Relaxed point defects in Nb9PO25 (I-4)

Each is one defect in a periodic cell, named by the atoms that it adds and removes. Nearby atoms may have rearranged, and its site needn't be the most stable one. Unless it was free, the lattice is the bulk crystal's, which may come from another functional.

O in place of one P atom (Nb27O76P2, charge +1), loosely relaxed in r2SCAN:
105
Lattice="0 0 -11.4697 7.8355 -7.8355 -5.7348 -7.8355 -7.8355 -5.7348" pbc="T T T"
Nb -0.002 -15.649 -19.264
Nb -1.741 -12.263 -19.157
O 0.142 -11.299 -19.152
O -0.823 -13.86 -19.094
Nb 1.745 -10.49 -19.121
O 2.78 -12.191 -18.974
O -4.344 -10.557 -17.33
O -0.735 -8.866 -17.347
O -1.793 -11.714 -17.244
O 2.227 -10.224 -17.163
Nb -2.616 -9.631 -17.21
Nb 4.342 -9.396 -17.172
O 5.972 -8.579 -17.193
O -3.393 -7.991 -17.137
Nb -0.006 -15.637 -15.451
O -0.759 -13.822 -15.345
Nb -1.732 -12.25 -15.327
O 0.117 -11.249 -15.335
Nb 1.744 -10.484 -15.292
O -2.405 -10.109 -15.337
O 3.877 -9.629 -15.258
O 2.374 -5.579 -15.336
O 2.703 -12.231 -15.229
O -1.041 -7.088 -15.183
O -3.88 -6.057 -15.236
O 1.025 -8.573 -15.144
P -0.022 -7.825 -14.311
O -4.363 -10.608 -13.479
O -0.781 -8.849 -13.462
O 4.357 -5.108 -13.493
O -1.781 -11.721 -13.433
Nb -2.683 -9.607 -13.381
O 5.991 -8.632 -13.396
O 0.701 -6.798 -13.43
Nb 2.624 -6.075 -13.387
O 1.759 -3.953 -13.431
O 2.241 -10.255 -13.336
Nb 4.404 -9.537 -13.341
O -3.462 -7.989 -13.332
O 3.382 -7.708 -13.345
O -6.035 -6.981 -13.344
Nb -4.411 -6.109 -13.32
O -2.209 -5.488 -13.302
Nb -0.003 -15.664 -11.625
O -0.781 -13.841 -11.529
Nb -1.717 -12.256 -11.514
O 0.145 -11.281 -11.547
Nb 1.829 -10.63 -11.461
O -2.444 -10.116 -11.515
O 2.471 -5.541 -11.538
Nb -1.818 -4.981 -11.451
O -0.124 -4.369 -11.548
O -2.732 -3.379 -11.464
Nb 1.731 -3.401 -11.516
O 0.822 -1.81 -11.483
O 2.781 -12.26 -11.42
O 3.837 -9.588 -11.422
O -3.81 -6.078 -11.418
O 0.995 -8.603 -11.153
O -0.323 -8.617 -10.92
O -0.53 -6.728 -10.293
O 0.66 -6.587 -9.81
O -0.612 -9.271 -9.747
O -1.791 -11.766 -9.609
O -4.406 -10.562 -9.622
Nb -2.74 -9.645 -9.572
O 5.966 -8.578 -9.567
O -3.287 -7.931 -9.57
O -5.983 -7.086 -9.583
Nb 2.637 -6.064 -9.588
O 4.372 -5.163 -9.63
O 1.778 -3.946 -9.621
O -0.018 -0.058 -9.619
O 2.292 -10.355 -9.509
Nb 4.404 -9.531 -9.52
O 3.32 -7.73 -9.531
Nb -4.407 -6.123 -9.526
O -2.329 -5.275 -9.51
O -2.363 -10.096 -7.708
O 2.384 -5.574 -7.706
O -0.146 -4.41 -7.701
Nb 1.704 -3.416 -7.705
O 0.824 -1.819 -7.714
O 3.859 -9.56 -7.603
O 1.027 -8.574 -7.589
O -1.045 -7.084 -7.58
O -3.874 -6.108 -7.607
Nb -1.778 -5.16 -7.633
O -2.76 -3.46 -7.5
P -0.004 -7.825 -6.736
O 0.734 -6.79 -5.883
O 4.362 -5.112 -5.834
O 1.761 -3.949 -5.78
O -0.017 -0.162 -5.796
O 3.368 -7.663 -5.673
O -6.01 -7.035 -5.733
Nb -4.37 -6.223 -5.695
Nb 2.611 -6 -5.747
O -2.253 -5.435 -5.685
O -0.147 -4.434 -3.868
Nb 1.637 -3.426 -3.85
Nb -1.788 -5.182 -3.805
O 0.757 -1.842 -3.829
O -2.724 -3.454 -3.705
O -0.021 -0.106 -1.979

O in place of one P atom (Nb27O76P2, charge +3), loosely relaxed in r2SCAN:
105
Lattice="0 0 -11.4697 7.8355 -7.8355 -5.7348 -7.8355 -7.8355 -5.7348" pbc="T T T"
Nb 0.011 -15.63 -19.29
Nb -1.754 -12.264 -19.153
O 0.14 -11.298 -19.166
O -0.859 -13.867 -19.109
Nb 1.773 -10.547 -19.126
O 2.805 -12.199 -18.963
O -0.877 -8.713 -17.441
O -4.354 -10.692 -17.26
O 5.997 -8.59 -17.272
O -1.732 -11.701 -17.237
O 2.269 -10.224 -17.168
Nb -2.707 -9.703 -17.216
Nb 4.328 -9.299 -17.212
O -3.555 -8.084 -17.109
O -0.629 -13.795 -15.333
Nb -1.488 -12.173 -15.321
O 0.204 -11.209 -15.342
Nb 1.879 -10.468 -15.288
O -2.358 -10.094 -15.344
O 3.905 -9.583 -15.255
O -3.875 -6.043 -15.257
O 2.38 -5.555 -15.307
O 2.728 -12.256 -15.212
O 1.005 -8.602 -15.171
O -1.064 -7.101 -15.162
P -0.031 -7.857 -14.321
O -4.359 -10.638 -13.506
O -0.789 -8.866 -13.452
O -1.737 -11.71 -13.43
Nb -2.699 -9.625 -13.399
O 3.388 -7.661 -13.367
O -6.042 -6.951 -13.408
O 0.706 -6.829 -13.443
Nb 2.582 -6.036 -13.351
O 4.319 -5.076 -13.372
O 1.732 -3.968 -13.385
O 2.265 -10.231 -13.331
Nb 4.388 -9.415 -13.326
O 6.017 -8.621 -13.328
O -3.478 -7.998 -13.344
Nb -4.401 -6.133 -13.342
O -2.238 -5.445 -13.316
Nb 0.007 -15.647 -11.653
O -0.876 -13.881 -11.56
Nb -1.7 -12.251 -11.518
O 2.922 -12.253 -11.483
O 0.192 -11.36 -11.491
Nb 1.892 -10.713 -11.463
O -2.442 -10.118 -11.509
O -0.19 -4.362 -11.5
Nb 1.641 -3.427 -11.472
O -2.821 -3.331 -11.452
O 3.827 -9.545 -11.428
O -3.808 -6.08 -11.426
O 2.302 -5.655 -11.443
Nb -1.938 -4.898 -11.449
O 0.866 -1.788 -11.439
O 1.005 -8.678 -11.205
O -0.29 -8.73 -10.93
O -0.519 -6.76 -10.438
O -0.526 -9.256 -9.743
Nb 7.819 -7.827 -9.739
O -1.831 -11.758 -9.604
O -4.496 -10.482 -9.583
Nb -2.81 -9.692 -9.58
O 5.942 -8.478 -9.587
O -3.202 -7.929 -9.594
O -5.936 -7.171 -9.585
Nb 2.904 -5.952 -9.559
O 4.546 -5.177 -9.63
O 1.754 -4.019 -9.593
O -0.042 -0.059 -9.636
O 2.318 -10.384 -9.518
Nb 4.413 -9.506 -9.533
O 3.257 -7.725 -9.527
Nb -4.407 -6.177 -9.524
O -2.303 -5.296 -9.514
O 0.147 -6.771 -9.414
O -0.909 -7.083 -7.819
O 0.84 -1.802 -7.76
O -2.406 -10.113 -7.709
O 2.38 -5.579 -7.709
O -0.165 -4.373 -7.66
Nb 1.678 -3.405 -7.694
O 3.875 -9.538 -7.624
O -3.831 -6.161 -7.615
Nb -1.852 -5.02 -7.612
O 1.086 -8.6 -7.542
O -2.802 -3.416 -7.507
P 0.047 -7.812 -6.766
O 0.716 -6.74 -5.922
O 4.34 -5.061 -5.846
O 1.754 -3.92 -5.761
O 0.102 -0.153 -5.811
O -6.074 -6.904 -5.715
Nb -4.359 -6.283 -5.712
Nb 2.615 -5.936 -5.735
O -2.209 -5.543 -5.715
O 3.344 -7.622 -5.646
Nb -1.811 -5.203 -3.809
O -0.144 -4.5 -3.849
O -2.675 -3.416 -3.786
Nb 1.56 -3.442 -3.821
O 0.63 -1.9 -3.824
O 0.098 -0.122 -1.993

O in place of one P atom (Nb27O76P2, charge -1), loosely relaxed in r2SCAN:
105
Lattice="0 0 -11.4697 7.8355 -7.8355 -5.7348 -7.8355 -7.8355 -5.7348" pbc="T T T"
Nb -1.7 -12.255 -19.161
O -0.83 -13.866 -19.119
O 0.141 -11.269 -19.131
O 2.71 -12.189 -19.047
O -4.377 -10.543 -17.339
O -0.742 -8.891 -17.32
O -1.794 -11.724 -17.246
O 2.258 -10.243 -17.184
Nb -2.675 -9.699 -17.217
Nb 4.39 -9.635 -17.19
O 5.991 -8.628 -17.185
O -3.349 -8.002 -17.137
Nb 7.749 -7.851 -17.144
O -0.713 -13.782 -15.255
Nb -1.787 -12.241 -15.293
O 0.113 -11.178 -15.338
Nb 1.733 -10.444 -15.299
O -2.441 -10.115 -15.307
O 3.875 -9.607 -15.26
O -7.714 -7.747 -15.278
O -3.902 -6.025 -15.289
O 2.369 -5.584 -15.314
Nb -0.004 -15.587 -15.226
O 2.677 -12.201 -15.182
O 1.071 -8.509 -15.192
O -1.031 -7.044 -15.127
P 0.025 -7.794 -14.323
O -0.674 -8.894 -13.503
O 4.377 -5.053 -13.532
O -1.794 -11.678 -13.389
Nb 4.412 -9.561 -13.371
Nb -2.594 -9.536 -13.368
O 6.03 -8.658 -13.392
O -3.399 -7.936 -13.437
O 0.77 -6.807 -13.42
Nb -4.417 -6.089 -13.354
Nb 2.677 -6.054 -13.364
O -2.344 -5.29 -13.386
O 1.796 -3.922 -13.421
O -4.341 -10.497 -13.34
O 2.237 -10.191 -13.345
O 3.47 -7.67 -13.34
O -5.994 -7.017 -13.348
O 0.174 -11.298 -11.567
O -1.434 -7.135 -11.588
O -0.81 -13.84 -11.516
O 2.81 -12.294 -11.495
Nb -1.725 -12.235 -11.496
Nb 1.875 -10.707 -11.491
O -2.368 -10.05 -11.483
O 3.848 -9.598 -11.462
O 2.508 -5.533 -11.511
Nb -1.695 -5.391 -11.469
O -0.057 -4.474 -11.542
Nb 1.63 -3.448 -11.485
O -7.754 -7.801 -11.447
O -3.915 -6.021 -11.441
O -2.756 -3.457 -11.434
O 0.773 -1.828 -11.435
O 1.103 -8.583 -11.18
O 0.054 -8.325 -10.452
O -0.424 -9.341 -9.809
O -1.732 -11.678 -9.597
O -4.451 -10.486 -9.605
Nb -2.801 -9.647 -9.568
O 3.216 -7.779 -9.587
O -5.938 -7.094 -9.56
O 4.41 -5.143 -9.577
O 1.867 -3.877 -9.573
O 2.262 -10.356 -9.549
Nb 4.38 -9.438 -9.548
O 5.965 -8.496 -9.528
O -3.301 -7.924 -9.53
O 0.674 -6.367 -9.543
Nb -4.402 -6.086 -9.537
Nb 2.433 -6.096 -9.546
O -2.278 -5.352 -9.522
Nb 1.756 -10.476 -7.675
O -2.359 -10.073 -7.71
Nb -1.72 -5.19 -7.662
O 0.81 -1.83 -7.668
O 3.861 -9.603 -7.647
O 0.998 -8.583 -7.593
O -7.697 -7.837 -7.618
O -1.083 -7.137 -7.579
O -3.855 -6.103 -7.625
O 2.505 -5.486 -7.625
O -0.115 -4.386 -7.643
O -2.744 -3.467 -7.565
Nb 1.786 -3.412 -7.646
Nb 0.01 -0.033 -7.593
P -0.036 -7.851 -6.716
O 0.719 -6.792 -5.906
O 3.412 -7.683 -5.73
O -5.987 -7.078 -5.741
Nb -4.362 -6.305 -5.739
Nb 2.633 -6.079 -5.722
O -2.226 -5.435 -5.72
O 4.378 -5.075 -5.703
O 1.761 -3.917 -5.73
O -2.721 -3.373 -3.862
Nb -1.851 -5.125 -3.819
O -0.166 -4.425 -3.815
Nb 1.567 -3.432 -3.834
O 0.687 -1.84 -3.836

O in place of one P atom (Nb27O76P2, charge -3), loosely relaxed in r2SCAN:
105
Lattice="0 0 -11.4697 7.8355 -7.8355 -5.7348 -7.8355 -7.8355 -5.7348" pbc="T T T"
O -0.837 -13.869 -19.101
Nb -1.717 -12.253 -19.135
O 0.142 -11.305 -19.104
O 2.714 -12.196 -19.03
O -4.386 -10.578 -17.305
O -0.775 -8.879 -17.308
O -1.798 -11.721 -17.235
O 2.261 -10.252 -17.193
Nb 4.411 -9.653 -17.2
Nb -2.738 -9.645 -17.203
O 6.034 -8.697 -17.225
O -3.441 -7.978 -17.164
Nb 7.779 -7.837 -17.204
Nb -0.018 -15.63 -15.282
O -0.774 -13.814 -15.283
Nb -1.806 -12.251 -15.305
O 0.118 -11.205 -15.347
Nb 1.736 -10.461 -15.33
O -2.452 -10.106 -15.313
O 3.883 -9.591 -15.271
O -7.737 -7.754 -15.296
O -3.872 -6.033 -15.27
O 2.388 -5.571 -15.324
O 2.701 -12.192 -15.205
O 1.071 -8.521 -15.205
O -1.021 -7.033 -15.142
P 0.018 -7.8 -14.343
O -0.689 -8.906 -13.543
O 4.376 -5.095 -13.491
O -1.79 -11.689 -13.403
O -4.364 -10.493 -13.399
O 2.248 -10.213 -13.378
Nb 4.417 -9.561 -13.377
Nb -2.594 -9.549 -13.364
O 6.034 -8.655 -13.387
O -3.397 -7.942 -13.392
Nb -7.81 -7.849 -13.377
O 3.454 -7.679 -13.36
O -5.977 -7.018 -13.38
O 0.77 -6.818 -13.439
Nb -4.387 -6.079 -13.359
Nb 2.663 -6.06 -13.372
O -2.314 -5.296 -13.38
O 1.834 -3.927 -13.431
O 0.178 -11.454 -11.576
O -1.378 -7.147 -11.571
O -0.072 -4.426 -11.592
O -0.942 -13.907 -11.511
Nb -1.753 -12.248 -11.499
Nb 1.748 -10.557 -11.528
O -2.434 -10.105 -11.518
O 3.862 -9.571 -11.473
O -7.729 -7.765 -11.465
O 2.491 -5.541 -11.522
Nb 1.612 -3.45 -11.504
O 0.833 -1.784 -11.489
O 2.856 -12.184 -11.437
O -3.893 -6.035 -11.435
Nb -1.677 -5.435 -11.446
O -2.775 -3.482 -11.418
O 0.994 -8.753 -11.216
O 0.191 -8.431 -10.092
O -0.573 -9.564 -9.712
O -1.776 -11.767 -9.589
O -4.342 -10.516 -9.64
Nb -2.58 -9.567 -9.555
Nb 4.339 -9.426 -9.56
O -5.944 -7.061 -9.566
O 0.66 -6.236 -9.582
Nb 2.406 -6.081 -9.562
O 4.367 -5.101 -9.581
O 1.835 -3.841 -9.587
O 2.268 -10.364 -9.544
O 5.992 -8.563 -9.539
O -3.272 -7.913 -9.526
O 3.252 -7.765 -9.527
Nb -4.397 -6.088 -9.53
O -2.269 -5.368 -9.505
Nb 1.745 -10.484 -7.701
O -2.421 -10.107 -7.677
Nb 1.777 -3.411 -7.655
O 3.862 -9.62 -7.646
O -7.686 -7.76 -7.645
O -1.063 -7.144 -7.585
O -3.86 -6.077 -7.619
O 2.465 -5.487 -7.632
Nb -1.725 -5.196 -7.643
O -0.129 -4.374 -7.627
O -2.736 -3.463 -7.582
O 0.795 -1.825 -7.644
O 1.023 -8.591 -7.52
P -0.038 -7.855 -6.691
O 0.701 -6.782 -5.882
O 4.332 -5.063 -5.755
O 3.422 -7.68 -5.742
O -6.04 -6.936 -5.711
Nb -4.402 -6.133 -5.715
Nb 2.627 -6.08 -5.739
O -2.213 -5.424 -5.71
O 1.765 -3.918 -5.742
O -2.734 -3.372 -3.856
Nb -1.792 -5.063 -3.8
O -0.127 -4.364 -3.803
Nb 1.748 -3.381 -3.845
O 0.791 -1.804 -3.825

O in place of one P atom (Nb27O76P2, charge -5), loosely relaxed in r2SCAN:
105
Lattice="0 0 -11.4697 7.8355 -7.8355 -5.7348 -7.8355 -7.8355 -5.7348" pbc="T T T"
O -0.805 -13.864 -19.077
Nb -1.731 -12.261 -19.123
Nb 1.728 -10.436 -19.094
O 2.708 -12.189 -19.05
O 0.163 -11.325 -19.029
O -4.356 -10.588 -17.304
O -0.743 -8.87 -17.287
O -1.777 -11.724 -17.231
O 2.26 -10.242 -17.171
Nb -2.715 -9.595 -17.223
Nb 4.445 -9.638 -17.168
O 6.052 -8.701 -17.221
O -3.448 -7.965 -17.212
Nb -0.006 -15.641 -15.396
O -0.828 -13.862 -15.305
Nb -1.813 -12.261 -15.328
O 2.773 -12.252 -15.272
O 0.142 -11.283 -15.276
O -2.443 -10.082 -15.332
O 3.899 -9.603 -15.253
O 7.744 -7.848 -15.333
O -3.899 -6.039 -15.27
O 2.465 -5.54 -15.327
Nb 1.811 -10.614 -15.248
O 1.069 -8.587 -15.207
O -1.044 -7.069 -15.194
P 0.022 -7.834 -14.407
O -0.711 -8.888 -13.552
O 0.745 -6.775 -13.554
Nb -7.813 -7.842 -13.485
O -1.847 -11.694 -13.435
O -4.354 -10.507 -13.424
O 2.292 -10.275 -13.354
Nb -2.604 -9.543 -13.39
O 6.001 -8.646 -13.358
O -3.434 -7.951 -13.41
O 3.443 -7.678 -13.396
O -6.016 -7.001 -13.391
Nb -4.394 -6.052 -13.364
Nb 2.62 -6.079 -13.386
O -2.326 -5.303 -13.395
O 4.388 -5.126 -13.44
O 1.829 -3.941 -13.423
Nb 4.387 -9.558 -13.343
O 0.107 -11.278 -11.68
O -1.325 -7.106 -11.654
O -0.845 -13.89 -11.585
O -0.067 -4.406 -11.576
Nb -1.604 -12.214 -11.546
O -2.414 -10.082 -11.527
O 1.318 -8.448 -11.496
O -3.89 -6.055 -11.452
O 2.47 -5.558 -11.532
Nb -1.665 -5.41 -11.459
Nb 1.661 -3.462 -11.504
O 2.739 -12.155 -11.428
Nb 1.635 -10.163 -11.412
O 3.858 -9.584 -11.435
O -2.765 -3.49 -11.413
O 0.892 -1.791 -11.431
O -0.361 -9.683 -9.671
O -1.764 -11.804 -9.597
O -4.304 -10.524 -9.59
Nb -2.366 -9.616 -9.58
O -6.047 -6.981 -9.551
O 0.646 -6.36 -9.57
Nb 2.38 -6.133 -9.58
O 4.354 -5.097 -9.618
O 1.834 -3.903 -9.593
O 2.274 -10.303 -9.491
Nb 4.356 -9.457 -9.515
O 5.995 -8.61 -9.547
O -0.912 -8.345 -9.513
O -3.456 -7.998 -9.524
O 3.317 -7.757 -9.47
Nb -4.325 -6.278 -9.531
O -2.24 -5.42 -9.508
O -2.368 -10.134 -7.673
Nb -1.738 -5.16 -7.651
Nb 1.778 -3.425 -7.669
O 0.84 -1.818 -7.718
O 3.868 -9.631 -7.608
O -3.87 -6.034 -7.624
O 2.466 -5.508 -7.65
O -0.129 -4.347 -7.641
O -2.721 -3.45 -7.576
O 1.009 -8.536 -7.52
O -1.05 -7.025 -7.401
P 0.007 -7.804 -6.613
Nb -7.807 -7.84 -5.847
O 0.793 -6.782 -5.802
Nb 2.755 -6.036 -5.753
O 4.408 -5.045 -5.784
O 1.798 -3.908 -5.761
O -0.018 -0.117 -5.778
O 3.48 -7.672 -5.738
O -6.046 -6.963 -5.727
Nb -4.434 -5.98 -5.714
O -2.282 -5.361 -5.698
Nb 1.836 -3.367 -3.851
O 0.86 -1.799 -3.851
Nb -1.765 -5.084 -3.806
O -0.115 -4.376 -3.823
O -2.73 -3.398 -3.818
O 0.001 -0.139 -1.959

O in place of one P atom (Nb27O76P2, charge +2, atomic moments summing to 0.8 μB), loosely relaxed in r2SCAN:
105
Lattice="0 0 -11.4697 7.8355 -7.8355 -5.7348 -7.8355 -7.8355 -5.7348" pbc="T T T"
Nb -0.007 -15.639 -19.278
O 0.139 -11.313 -19.163
O -0.864 -13.871 -19.105
Nb -1.752 -12.262 -19.143
Nb 1.745 -10.504 -19.134
O 2.783 -12.189 -18.967
O -0.78 -8.854 -17.35
O -4.332 -10.657 -17.288
O 6.031 -8.681 -17.259
O -1.745 -11.713 -17.226
O 2.238 -10.183 -17.177
Nb -2.651 -9.665 -17.2
Nb 4.33 -9.304 -17.206
O -3.471 -8.039 -17.14
O -0.659 -13.799 -15.337
Nb -1.517 -12.178 -15.307
O 0.184 -11.198 -15.334
Nb 1.855 -10.452 -15.299
O -2.391 -10.101 -15.324
O 3.886 -9.572 -15.262
O 2.377 -5.575 -15.307
O 2.722 -12.234 -15.25
O -1.049 -7.088 -15.164
O -3.868 -6.061 -15.245
O 1.025 -8.582 -15.125
P -0.029 -7.836 -14.3
O -4.357 -10.645 -13.478
O -0.799 -8.852 -13.45
O -1.736 -11.715 -13.419
Nb -2.702 -9.614 -13.38
O -6.057 -6.954 -13.403
O 0.694 -6.808 -13.415
Nb 2.612 -6.081 -13.356
O 4.325 -5.087 -13.387
O 1.732 -3.97 -13.393
O 2.277 -10.279 -13.339
Nb 4.417 -9.531 -13.33
O 6.009 -8.647 -13.337
O -3.493 -8.001 -13.329
O 3.391 -7.699 -13.341
Nb -4.424 -6.11 -13.338
O -2.236 -5.457 -13.307
Nb 0.014 -15.644 -11.634
O -0.905 -13.901 -11.517
Nb -1.745 -12.268 -11.503
O 0.183 -11.395 -11.5
Nb 1.851 -10.697 -11.472
O -2.453 -10.124 -11.498
O 2.339 -5.61 -11.466
Nb -1.932 -4.866 -11.462
O -0.234 -4.205 -11.517
O -2.929 -3.367 -11.455
Nb 1.693 -3.395 -11.491
O 0.942 -1.74 -11.463
O 2.913 -12.248 -11.427
O 3.844 -9.586 -11.427
O -3.828 -6.082 -11.43
O 1.028 -8.74 -11.18
O -0.303 -8.814 -10.946
O -0.317 -6.608 -10.675
O -0.578 -9.271 -9.722
Nb 7.816 -7.831 -9.727
O 0.446 -6.562 -9.722
O -1.833 -11.772 -9.596
O -4.464 -10.54 -9.59
Nb -2.796 -9.68 -9.563
O 5.941 -8.504 -9.586
O -3.271 -7.943 -9.576
O -5.967 -7.128 -9.583
Nb 2.869 -5.96 -9.569
O 4.515 -5.161 -9.606
O 1.771 -3.981 -9.605
O -0.07 -0.086 -9.626
O 2.314 -10.388 -9.511
Nb 4.402 -9.515 -9.531
O 3.273 -7.718 -9.549
Nb -4.419 -6.153 -9.535
O -2.272 -5.355 -9.542
O -2.384 -10.104 -7.7
O 2.355 -5.588 -7.714
O -0.155 -4.396 -7.684
Nb 1.687 -3.407 -7.696
O 0.846 -1.804 -7.737
O 3.851 -9.514 -7.622
O 1.013 -8.588 -7.588
O -1.029 -7.083 -7.611
O -3.863 -6.126 -7.623
Nb -1.787 -5.155 -7.643
O -2.772 -3.471 -7.562
P -0.019 -7.838 -6.737
O 0.732 -6.809 -5.877
O 4.314 -5.055 -5.856
O 1.742 -3.937 -5.762
O 0.052 -0.164 -5.804
O 3.401 -7.597 -5.662
O -6.06 -6.916 -5.71
Nb -4.357 -6.241 -5.711
Nb 2.568 -5.957 -5.736
O -2.239 -5.456 -5.696
O -0.149 -4.473 -3.861
Nb -1.81 -5.191 -3.809
Nb 1.583 -3.445 -3.812
O 0.688 -1.874 -3.801
O -2.687 -3.417 -3.718
O 0.027 -0.093 -1.983

O in place of one P atom (Nb27O76P2, charge -2, atomic moments summing to 0.9 μB), loosely relaxed in r2SCAN:
105
Lattice="0 0 -11.4697 7.8355 -7.8355 -5.7348 -7.8355 -7.8355 -5.7348" pbc="T T T"
O 0.084 -15.559 -20.995
O -0.83 -13.874 -19.072
Nb -1.703 -12.263 -19.149
O 0.145 -11.293 -19.107
O 2.701 -12.197 -19.033
O -4.371 -10.559 -17.34
O -0.752 -8.887 -17.325
O -1.793 -11.717 -17.241
O 2.257 -10.241 -17.188
Nb -2.701 -9.68 -17.218
Nb 4.393 -9.63 -17.189
O 6.011 -8.656 -17.191
O -3.388 -7.992 -17.155
Nb 7.763 -7.846 -17.111
O -0.73 -13.794 -15.267
Nb -1.796 -12.244 -15.304
O 0.117 -11.184 -15.341
Nb 1.734 -10.443 -15.309
O -2.449 -10.11 -15.313
O 3.872 -9.587 -15.259
O -3.887 -6.022 -15.287
O 2.382 -5.58 -15.324
Nb -0.007 -15.597 -15.191
O 2.69 -12.195 -15.193
O 1.069 -8.506 -15.204
O -1.029 -7.026 -15.132
P 0.02 -7.786 -14.338
O -0.677 -8.897 -13.529
O 4.379 -5.075 -13.505
O -1.794 -11.679 -13.403
O -4.347 -10.49 -13.355
O 2.236 -10.197 -13.354
Nb 4.413 -9.559 -13.366
Nb -2.584 -9.536 -13.373
O 6.033 -8.659 -13.366
O -3.395 -7.936 -13.432
O 3.465 -7.67 -13.352
O -5.985 -7.025 -13.369
O 0.775 -6.807 -13.433
Nb -4.406 -6.082 -13.361
Nb 2.669 -6.056 -13.371
O -2.35 -5.255 -13.395
O 1.823 -3.917 -13.429
O -0.865 -13.871 -11.55
O 0.182 -11.379 -11.586
O -1.421 -7.1 -11.647
O -0.065 -4.421 -11.581
Nb -1.743 -12.249 -11.51
O 2.85 -12.239 -11.483
Nb 1.827 -10.657 -11.5
O -2.372 -10.073 -11.503
O 3.844 -9.568 -11.464
O 2.494 -5.537 -11.518
Nb -1.699 -5.384 -11.469
Nb 1.617 -3.448 -11.495
O -7.717 -7.81 -11.43
O -3.911 -6.027 -11.444
O -2.781 -3.459 -11.411
O 0.823 -1.791 -11.433
O 1.043 -8.687 -11.157
O -0.022 -8.449 -10.355
O -0.485 -9.537 -9.698
O -1.752 -11.76 -9.598
O -4.387 -10.516 -9.628
Nb -2.713 -9.629 -9.57
O 0.657 -6.312 -9.571
Nb 2.401 -6.088 -9.559
O 4.396 -5.125 -9.585
O 1.864 -3.863 -9.585
O 2.283 -10.38 -9.54
Nb 4.356 -9.405 -9.549
O 5.994 -8.533 -9.527
O -3.28 -7.929 -9.542
O 3.256 -7.767 -9.522
O -5.934 -7.079 -9.55
Nb -4.397 -6.082 -9.538
O -2.271 -5.365 -9.518
Nb 1.748 -10.477 -7.686
O -2.371 -10.096 -7.703
Nb -1.719 -5.192 -7.654
Nb 1.789 -3.41 -7.657
O 0.803 -1.83 -7.682
O 3.872 -9.623 -7.644
O 1.016 -8.579 -7.571
O -7.682 -7.822 -7.606
O -1.075 -7.14 -7.592
O -3.854 -6.098 -7.626
O 2.478 -5.48 -7.633
O -0.121 -4.375 -7.639
O -2.744 -3.464 -7.579
Nb 0.02 -0.032 -7.553
P -0.037 -7.852 -6.716
O 0.706 -6.784 -5.904
O 3.409 -7.677 -5.746
O -6.014 -6.999 -5.713
Nb -4.372 -6.238 -5.731
Nb 2.619 -6.077 -5.735
O -2.216 -5.432 -5.722
O 4.353 -5.073 -5.742
O 1.761 -3.912 -5.74
O -2.721 -3.363 -3.889
Nb -1.834 -5.071 -3.816
O -0.143 -4.389 -3.808
Nb 1.637 -3.412 -3.841
O 0.756 -1.817 -3.822

O in place of one P atom (Nb27O76P2, charge -4, atomic moments summing to 0.9 μB), loosely relaxed in r2SCAN:
105
Lattice="0 0 -11.4697 7.8355 -7.8355 -5.7348 -7.8355 -7.8355 -5.7348" pbc="T T T"
Nb -1.706 -12.26 -19.123
O 0.155 -11.269 -19.119
O -0.77 -13.851 -19.044
O 2.695 -12.209 -19.016
O -4.352 -10.586 -17.313
O -0.724 -8.897 -17.283
O -1.757 -11.705 -17.231
O 2.27 -10.228 -17.179
Nb -2.706 -9.599 -17.212
Nb 4.464 -9.643 -17.18
O 6.062 -8.688 -17.224
O -3.428 -7.967 -17.188
Nb -0.005 -15.603 -15.411
O -0.846 -13.85 -15.304
Nb -1.814 -12.236 -15.317
O 2.783 -12.205 -15.281
O 0.157 -11.264 -15.294
Nb 1.786 -10.52 -15.281
O -2.445 -10.081 -15.317
O 3.909 -9.582 -15.27
O 7.781 -7.808 -15.34
O -3.896 -6.031 -15.267
O 2.458 -5.57 -15.325
O 1.073 -8.556 -15.194
O -1.042 -7.064 -15.186
P 0.018 -7.809 -14.38
O -0.699 -8.885 -13.54
Nb -7.796 -7.844 -13.498
O 0.746 -6.765 -13.522
O -1.796 -11.673 -13.414
O -4.345 -10.512 -13.396
O 2.316 -10.276 -13.388
Nb 4.42 -9.559 -13.37
Nb -2.594 -9.546 -13.372
O 6.019 -8.633 -13.387
O -3.416 -7.953 -13.414
O 3.446 -7.691 -13.386
O -5.993 -7.028 -13.377
Nb -4.386 -6.07 -13.357
Nb 2.647 -6.081 -13.383
O -2.322 -5.329 -13.382
O 4.402 -5.124 -13.431
O 1.813 -3.944 -13.423
O -0.814 -13.872 -11.611
O 0.108 -11.225 -11.558
O -1.31 -7.146 -11.599
O -0.06 -4.428 -11.562
Nb -1.603 -12.209 -11.513
O 2.763 -12.177 -11.457
Nb 1.702 -10.201 -11.468
O -2.423 -10.067 -11.494
O 3.898 -9.596 -11.453
O 1.312 -8.492 -11.45
O 2.483 -5.56 -11.525
Nb -1.656 -5.433 -11.461
Nb 1.659 -3.464 -11.497
O -3.877 -6.07 -11.447
O -2.747 -3.495 -11.395
O 0.887 -1.798 -11.413
O -1.78 -11.812 -9.583
O -4.337 -10.607 -9.589
Nb -2.637 -9.62 -9.567
O -0.528 -9.549 -9.64
O -6.082 -6.9 -9.559
O 0.654 -6.382 -9.552
Nb 2.386 -6.131 -9.577
O 4.357 -5.07 -9.601
O 1.841 -3.911 -9.587
O 2.275 -10.311 -9.51
Nb 4.368 -9.436 -9.53
O 6.011 -8.613 -9.544
O -0.969 -8.303 -9.547
O -3.614 -8.03 -9.526
O 3.339 -7.758 -9.468
Nb -4.373 -6.162 -9.534
O -2.241 -5.463 -9.509
Nb 1.763 -10.447 -7.651
O -2.385 -10.098 -7.689
O 2.481 -5.505 -7.65
Nb -1.725 -5.183 -7.653
Nb 1.784 -3.428 -7.668
O 0.836 -1.828 -7.731
O 3.886 -9.654 -7.619
O -3.865 -6.056 -7.634
O -0.115 -4.381 -7.634
O -2.699 -3.461 -7.612
O 1.013 -8.558 -7.541
O -1.054 -7.079 -7.424
P 0.015 -7.829 -6.621
Nb -7.809 -7.841 -5.868
O 3.491 -7.677 -5.759
O 0.797 -6.798 -5.819
Nb 2.76 -6.046 -5.752
O 4.417 -5.047 -5.779
O 1.784 -3.919 -5.757
O -0.005 -0.134 -5.779
O -6.033 -6.984 -5.746
Nb -4.428 -6.013 -5.722
O -2.273 -5.381 -5.708
Nb 1.726 -3.407 -3.851
O 0.877 -1.788 -3.862
Nb -1.798 -5.086 -3.81
O -0.128 -4.385 -3.827
O -2.728 -3.41 -3.814
O 0.035 -0.165 -1.974
